Relaxed structures: amorphous Si46Y34Al20 oxide

A learned potential made each cell by melting and quenching, and set its density. DFT then relaxed only the atoms.

A cell of the glass (Al6O50Si13Y10), relaxed in r2SCAN:
79
Lattice="10.2234 0 0 0 10.2234 0 0 0 10.2234" pbc="T T T"
O 3.782 8.127 0.307
O 0.833 9.001 0.262
O 6.086 4.361 0.45
O 9.146 0.448 0.629
O 5.862 1.742 0.719
O 1.398 6.401 0.794
O 9.451 5.173 0.941
Y 5.626 6.609 0.862
Al 2.422 2.479 1.036
Si 5.498 3.204 1.371
Si 9.938 9.448 1.353
Al 2.743 7.342 1.492
O 3.901 3.263 1.602
O 9.035 8.125 1.575
Y 4.744 9.806 1.581
O 1.455 3.792 1.708
Si 0.653 5.216 1.681
O 2.585 0.906 1.836
O 6.29 8.461 1.837
O 3.804 6.107 2.166
O 6.928 6.101 2.52
O 2.74 8.711 2.641
O 0.372 9.963 2.746
Al 7.756 7.667 2.809
O 6.101 3.231 2.879
Si 1.979 10.107 2.995
O 1.036 5.756 3.226
Y 3.087 4.598 3.465
O 9.078 3.427 3.673
O 5.534 0.468 3.815
Y 7.473 4.784 4.107
O 7.628 8.95 4.095
Al 5.517 2.204 4.202
O 8.799 6.652 4.153
O 2.361 0.377 4.446
O 3.903 2.79 4.583
Al 0.22 6.487 4.657
O 1.221 2.85 4.808
Si 6.266 9.541 4.762
Si 9.832 2.684 4.868
O 5.233 8.296 4.997
O 4.907 5.547 5.177
O 9.314 1.215 5.345
Al 2.565 1.839 5.332
O 6.469 2.939 5.463
O 0.718 8.049 5.451
Si 4.701 7.027 5.864
O 0.723 5.458 5.967
Y 8.982 9.157 6.01
O 3.102 7.129 6.099
O 6.844 10.208 6.117
O 9.228 3.581 6.24
Si 1.886 8.085 6.645
Y 7.747 1.869 6.875
O 3.073 2.117 6.994
Y 4.994 3.952 6.959
O 2.464 9.542 6.998
Si 0.069 4.543 7.095
O 8.122 7.446 7.052
O 5.479 6.991 7.32
O 6.949 4.911 7.579
O 1.03 3.479 7.812
Si 7.02 6.557 7.799
O 1.261 7.651 8.095
O 9.294 10.181 8.061
O 5.851 2.26 8.214
Si 2.479 2.961 8.262
O 9.589 5.312 8.326
O 3.522 4.147 8.517
O 8.562 2.286 9.03
Y 2.489 9.614 9.112
O 7.056 0.187 9.259
Si 8.625 0.682 9.34
Si 5.755 1.151 9.365
O 7.306 6.643 9.426
O 4.464 0.241 9.566
O 2.236 1.997 9.579
Y 8.056 4.332 9.642
Y 9.951 7.122 9.581

A cell of the glass (Al6O52Si14Y10), relaxed in r2SCAN:
82
Lattice="10.3533 0 0 0 10.3533 0 0 0 10.3533" pbc="T T T"
Y 4.876 5.712 0.072
Y 0.829 3.899 0.487
Y 8.226 1.797 0.656
O 0.154 6.057 0.653
O 4.086 1.294 0.95
O 8.883 7.959 0.991
Si 2.519 0.827 1.058
O 6.097 2.721 1.053
O 1.641 2.07 1.565
O 7.726 0.02 1.849
O 9.448 3.177 2.004
Si 7.887 8.797 1.993
O 6.549 7.917 2.137
Al 4.966 2.211 2.293
O 4.494 5.916 2.433
O 2.463 10.167 2.386
O 1.841 5.217 2.544
Y 0.127 6.662 2.846
O 3.758 3.394 2.911
Si 3.324 4.96 3.143
Al 5.39 7.283 3.254
O 8.917 8.526 3.302
Si 9.412 3.487 3.607
O 4.175 8.465 3.637
O 5.187 1.311 3.741
Si 2.741 9.134 3.657
Y 2.217 1.865 3.93
O 9.241 5.136 3.859
O 1.528 8.056 3.853
O 0.492 3.14 4.336
O 8.15 2.784 4.357
O 3.297 5.176 4.776
O 6.106 6.783 4.776
Si 8.739 8.806 4.899
Y 6.835 1.18 5.028
O 2.531 10.118 4.961
O 7.182 9.179 5.145
O 9.67 10.07 5.416
O 9.422 7.475 5.528
Y 8.014 5.505 5.772
O 2.545 2.294 5.97
Al 4.38 5.432 6.141
Al 6.005 8.041 6.127
Y 1.105 8.509 6.174
O 5.912 4.617 6.326
Y 1.41 4.137 6.376
O 5.569 2.032 6.673
O 4.48 7.12 6.722
Al 9.591 0.618 6.988
Y 3.654 0.721 6.963
O 10.051 2.265 7.128
O 9.729 4.786 7.075
O 1.944 6.701 7.063
O 7.189 7.145 7.134
O 5.594 9.625 7.118
O 7.895 0.481 7.29
Si 6.106 3.384 7.397
O 7.725 3.391 7.355
O 3.518 4.49 7.427
O 2.869 9.022 7.53
Si 3.221 7.456 7.802
Si 9.261 3.456 7.922
O 0.405 9.982 7.852
Si 6.723 10.184 8.207
O 1.463 3.636 8.629
Si 3.076 3.612 8.746
Si 7.502 7.326 8.719
O 3.665 2.068 8.758
O 5.628 3.637 8.924
O 9.104 7.036 8.861
O 7.249 8.903 9.048
O 6.259 0.919 9.309
O 3.671 7.006 9.261
O 9.277 3.367 9.533
Si 0.556 9.996 9.506
O 6.696 6.346 9.65
Al 5.13 2.144 9.929
O 0.664 8.43 9.948
O 2.012 0.192 10.027
O 9.71 0.501 10.079
Si 9.881 7.325 10.233
O 3.314 4.162 10.258

A cell of the glass (Al6O52Si14Y10), relaxed in r2SCAN:
82
Lattice="10.3533 0 0 0 10.3533 0 0 0 10.3533" pbc="T T T"
Si 6.485 4.93 0.01
Y 2.172 3.626 0.161
Si 9.302 5.72 0.229
O 6.045 6.352 0.55
Y 5.838 8.492 0.786
O 8.972 1.333 1.009
O 1.343 7.548 0.995
O 6.486 3.71 1.123
O 3.695 8.707 1.18
Y 9.917 8.889 1.322
O 5.587 0.421 1.739
O 9.059 5.508 1.829
O 1.296 10.191 1.859
Si 2.684 7.752 1.963
O 7.576 8.566 2.139
O 3.231 6.24 2.152
O 2.56 3.813 2.298
Al 9.364 1.44 2.708
O 3.279 1.204 2.804
Si 1.775 0.729 3.139
Si 4.83 0.806 3.124
O 0.655 1.898 3.234
Si 2.578 5.142 3.156
Y 6.972 3.835 3.267
O 9.141 10.186 3.312
Al 9.714 6.019 3.389
O 2.447 8.226 3.471
O 8.638 2.666 3.647
O 9.484 7.728 3.585
Si 8.287 8.841 3.553
O 0.997 5.358 3.691
O 5.729 1.997 3.817
O 4.624 10.048 4.364
O 3.501 5.255 4.52
O 8.786 5.132 4.587
O 1.808 0.079 4.699
Y 0.106 3.46 4.834
Al 3.101 9.115 4.782
O 7.344 8.99 4.865
O 6.074 4.822 5.03
O 5.311 7.276 5.161
Si 4.764 5.709 5.414
O 1.731 2.471 5.93
Si 6.474 8.105 5.935
Y 5.988 1.236 5.953
Al 1.041 0.647 6.327
O 9.75 1.36 6.265
O 2.793 8.328 6.309
O 4.316 2.193 6.543
Y 7.771 5.003 6.514
O 7.498 2.735 6.605
O 7.549 7.247 6.803
O 5.821 9.284 6.89
O 9.647 3.891 6.95
O 4.537 5.629 6.985
O 0.488 9.372 6.991
Si 2.841 2.33 7.125
Si 8.983 2.421 7.223
Si 1.668 8.307 7.454
O 2.252 0.892 7.708
O 0.704 7.019 7.93
O 2.844 3.556 8.183
O 6.422 0.999 8.254
Y 9.147 8.38 8.267
Al 4.011 4.877 8.433
Si 6.035 9.813 8.46
O 9.001 1.962 8.777
O 2.253 8.477 8.973
O 5.532 4.272 9.194
O 7.158 8.918 9.19
O 4.809 9.836 9.486
O 2.989 5.693 9.584
Al 1.567 6.732 9.626
O 8.05 5.016 9.749
O 9.948 9.965 9.698
Si 9.826 1.232 9.979
Y 2.652 0.059 10.107
O 0.946 1.831 10.15
O 0.44 5.254 10.138
O 9.27 7.313 10.177
Y 5.706 1.881 10.278
O 3.675 1.995 10.324

A cell of the glass (Al6O50Si13Y10), relaxed in r2SCAN:
79
Lattice="10.2234 0 0 0 10.2234 0 0 0 10.2234" pbc="T T T"
Y 6.923 3.042 0.148
O 4.107 7.072 0.102
O 0.411 9.34 0.551
Al 0.98 0.764 0.652
Al 8.326 5.803 0.736
Y 7.76 9.009 0.79
O 6.991 6.919 1.048
O 2.973 4.107 1.155
O 2.441 1.593 1.266
O 9.831 1.515 1.426
Y 2.345 6.26 1.433
Al 5.335 7.338 1.399
O 9.903 5.774 1.66
O 5.656 9.018 1.701
O 7.527 4.419 1.813
O 4.889 2.302 2.018
Si 3.345 2.741 2.002
O 4.602 6.298 2.635
O 2.417 8.019 2.592
Si 9.087 0.968 2.73
O 8.241 9.813 2.699
O 7.72 1.98 2.774
Y 5.653 0.436 3.112
Si 7.774 3.573 3.152
Si 9.921 5.37 3.227
O 2.711 2.998 3.528
O 9.313 3.897 3.616
O 1.323 5.331 3.558
O 10.008 0.877 4.043
O 8.911 6.383 3.986
Si 2.772 8.57 4.035
O 3.425 10.094 4.096
O 6.631 3.773 4.253
Si 4.718 6.315 4.259
Si 2.292 4.312 4.479
O 3.67 5.139 4.781
O 6.264 6.309 4.766
O 4.056 7.74 4.768
Y 1.721 1.335 5.041
O 6.42 9.662 4.953
O 5.156 1.681 5.06
O 1.555 8.482 5.09
Si 7.853 6.354 5.239
Si 6.351 2.69 5.459
O 1.396 3.568 5.571
Y 8.428 9.909 5.638
O 7.793 1.991 5.752
O 8.112 7.679 6.113
Y 4.705 9.874 6.197
O 8.248 5.151 6.296
O 0.111 1.252 6.654
O 2.469 10.191 6.743
O 5.838 3.509 6.781
Al 1.875 8.244 6.838
Y 9.385 3.239 6.967
O 1.221 6.568 6.993
O 3.429 2.392 7.454
O 3.461 8.009 7.745
Al 1.113 0.409 7.797
O 5.718 1.064 7.804
Si 4.971 2.589 7.794
O 7.889 9.798 7.819
O 0.651 8.94 8.017
Y 7.727 6.522 8.082
O 5.664 6.72 8.228
Si 1.557 5.738 8.295
O 0.865 4.284 8.437
Si 7.251 0.849 8.51
O 8.017 2.286 8.486
O 3.195 5.463 8.493
Si 4.148 6.849 8.675
O 1.25 1.343 9.232
Y 2.596 3.109 9.329
O 5.024 3.147 9.314
O 7.99 4.848 9.516
Al 0.282 8.146 9.55
O 1.303 6.688 9.65
O 8.909 7.433 9.747
O 7.01 0.688 10.117

A cell of the glass (Al6O52Si14Y10), relaxed in r2SCAN:
82
Lattice="10.3533 0 0 0 10.3533 0 0 0 10.3533" pbc="T T T"
O 8.78 8.21 0.181
Si 3.36 1.518 0.265
O 4.603 0.505 0.376
Si 8.606 9.77 0.52
O 1.986 1.061 0.918
O 9.235 5.819 0.887
Y 5.657 4.061 1.138
Y 0.311 4.123 1.175
O 3.788 2.774 1.29
Al 6.021 0.395 1.352
Si 2.068 7.546 1.405
O 6.751 1.921 1.748
O 1.045 8.761 1.717
O 1.285 6.19 1.916
O 9.441 2.447 2.038
O 3.511 7.79 2.124
O 8.884 9.788 2.111
Y 0.523 0.558 2.323
Y 9.602 7.531 2.445
O 5.266 5.754 2.597
O 7.371 4.068 2.705
O 6.058 9.687 2.702
Si 7.944 2.529 2.754
O 1.567 3.59 2.896
Al 3.062 2.665 2.998
Si 4.235 6.824 3.172
O 7.551 7.497 3.344
O 2.511 1.071 3.76
Si 6.527 8.667 3.813
O 4.33 3.269 3.973
O 8.049 1.818 4.194
O 3.121 6.274 4.204
O 5.151 7.778 4.243
Y 6.933 5.555 4.315
O 0.351 7.4 4.277
Y 1.142 5.232 4.37
O 9.104 5.063 4.656
O 0.52 0.02 4.973
Si 2.15 0.313 5.151
O 7.094 9.266 5.233
O 2.515 9.107 5.433
Al 4.131 3.879 5.574
Al 0.603 8.469 5.606
O 10.179 2.795 5.875
O 2.442 4.285 5.92
O 5.166 5.292 5.875
Y 8.988 0.95 5.95
Al 9.182 4.198 6.142
Y 3.681 7.287 6.055
O 7.344 6.783 6.304
O 9.347 8.801 6.356
O 2.63 1.138 6.518
Si 7.785 8.317 6.468
O 1.391 7.246 6.804
O 4.562 2.758 6.902
O 7.753 3.857 7.16
O 0.048 4.963 7.174
Y 1.392 3.066 7.45
Si 3.957 1.433 7.564
O 4.864 0.157 7.842
O 7.304 1.336 7.77
O 7.202 8.901 7.845
O 10.283 1.264 7.896
Si 0.79 6.198 7.893
Y 6.03 5.467 7.988
O 4.187 6.903 8.107
Si 7.415 2.834 8.418
Al 6.475 10.292 8.502
O 2.043 5.434 8.664
O 10.105 6.838 8.918
O 3.196 1.889 8.978
O 6.2 3.496 9.229
O 7.477 6.202 9.309
Si 9.952 1.762 9.372
Si 3.338 6.273 9.352
O 8.61 2.686 9.5
O 0.703 2.913 9.728
Si 8.834 6.686 9.924
O 4.392 5.319 10.066
O 2.524 7.398 10.193
O 9.751 0.436 10.322
O 7.108 10.205 10.303

A cell of the glass (Al6O50Si13Y10), relaxed in r2SCAN:
79
Lattice="10.2234 0 0 0 10.2234 0 0 0 10.2234" pbc="T T T"
O 3.912 0.262 0.099
O 5.088 4.946 0.169
O 7.499 3.834 0.265
Al 9.466 1.543 0.78
O 0.349 0.193 0.881
O 0.057 3.134 0.881
Si 0.232 8.785 0.877
O 5.983 8.931 0.958
Si 6.43 4.676 1.072
O 7.145 6.182 1.233
O 3.259 2.304 1.392
O 2.907 5.501 1.439
O 8.941 8.225 1.403
O 10.048 5.66 1.615
O 1.454 8.476 1.912
Al 8.669 6.611 2.041
O 8.3 1.135 2.082
Si 0.044 4.144 2.165
Y 2.542 0.241 2.402
O 5.951 4.165 2.559
Y 3.638 3.851 2.909
O 4.58 10.172 3.039
Y 6.634 9.184 3.099
O 9.113 3.641 3.167
O 1.343 4.277 3.186
Y 1.993 6.8 3.151
Si 8.987 0.924 3.529
O 0.352 1.25 3.618
O 8.091 6.43 3.669
O 8.759 9.634 4.031
O 3.736 5.779 4.208
O 2.582 9.033 4.245
O 2.897 2.413 4.417
Y 7.301 4.119 4.39
O 0.265 7.176 4.442
O 5.231 7.968 4.465
Al 4.306 9.593 4.721
O 8.22 1.854 4.757
O 6.211 0.085 4.992
Y 0.452 3.146 4.979
Si 9.124 6.496 4.976
Si 4.76 6.577 5.21
Y 0.633 9.425 5.257
O 9.274 4.926 5.421
Si 6.908 1.315 5.719
O 5.994 5.561 5.652
O 6.052 2.695 5.788
Si 2.87 1.703 5.894
O 3.833 0.451 6.055
O 1.299 1.347 6.113
O 8.255 7.2 6.134
O 3.97 7.078 6.536
O 3.182 3.007 6.944
O 0.455 8.464 6.991
O 7.562 0.968 7.155
Al 7.476 6.026 7.188
O 7.552 4.272 7.533
O 0.694 3.744 7.706
Y 5.415 3.831 7.709
Al 4.546 7.401 8.121
Si 2.148 3.349 8.226
O 6.041 6.398 8.198
Al 9.751 7.993 8.302
O 8.725 6.471 8.583
Si 7.882 0.541 8.678
O 5.343 8.86 8.687
O 8.402 9.212 8.734
Y 9.101 4.08 9.024
O 2.929 4.58 8.999
O 2.199 2.057 9.213
O 4.772 2.52 9.241
O 8.913 1.628 9.316
O 3.636 6.987 9.529
O 6.561 0.652 9.612
O 0.492 8.051 9.73
Y 7.121 7.612 9.753
Si 5.367 9.841 9.98
Si 3.583 1.881 10.076
Si 3.557 5.548 10.194
